Relaxed structures from a DFT study of the gas-phase reaction Hf(MeCp)2(CH3)2 + cyclo[CH2SiH2CH2SiH2] → Hf(CH2SiH2CH2SiH2CH3)(MeCp)2(CH3); second reactant: a molecular model of a carbosilane ring of two Si, surface modeled: a low-k organosilicate

They can include metastable forms and fragments. Learned potentials proposed many of the starting structures.

A free molecule (16 C, 28 H, 1 Hf and 2 Si atoms, singlet), relaxed in ωB97X-D3(BJ):
47
pbc="F F F"
Hf 0.638 -0.037 -1.035
C -0.168 0.038 1.067
H 0.708 -0.023 1.735
H -0.612 1.037 1.215
Si -1.398 -1.24 1.565
H -2.779 -0.8 1.204
H -1.194 -2.529 0.83
C -1.389 -1.609 3.404
H -0.465 -2.154 3.664
H -2.239 -2.267 3.652
Si -1.476 -0.052 4.431
H -1.727 -0.389 5.863
H -0.167 0.658 4.372
C -2.833 1.091 3.83
H -3.804 0.572 3.816
H -2.925 1.971 4.485
H -2.626 1.447 2.808
C 1.775 1.907 -0.86
H 2.243 2.249 -1.799
H 1.086 2.708 -0.539
H 2.572 1.843 -0.1
C 3.973 -0.052 -2.342
H 4.868 -0.65 -2.581
H 4.287 0.794 -1.716
H 3.577 0.35 -3.287
C 2.953 -0.901 -1.637
C 1.995 -1.746 -2.251
H 1.85 -1.858 -3.325
C 1.274 -2.43 -1.233
H 0.471 -3.152 -1.381
C 1.794 -2.013 0.015
H 1.45 -2.35 0.992
C 2.812 -1.062 -0.232
H 3.388 -0.529 0.525
C -2.26 2.059 -0.652
H -1.575 2.82 -0.25
H -3.083 2.585 -1.162
H -2.692 1.501 0.191
C -1.558 1.136 -1.606
C -1.779 -0.263 -1.749
H -2.463 -0.859 -1.145
C -0.979 -0.74 -2.813
H -0.933 -1.77 -3.165
C -0.239 0.356 -3.326
H 0.475 0.324 -4.149
C -0.607 1.51 -2.587
H -0.218 2.516 -2.74
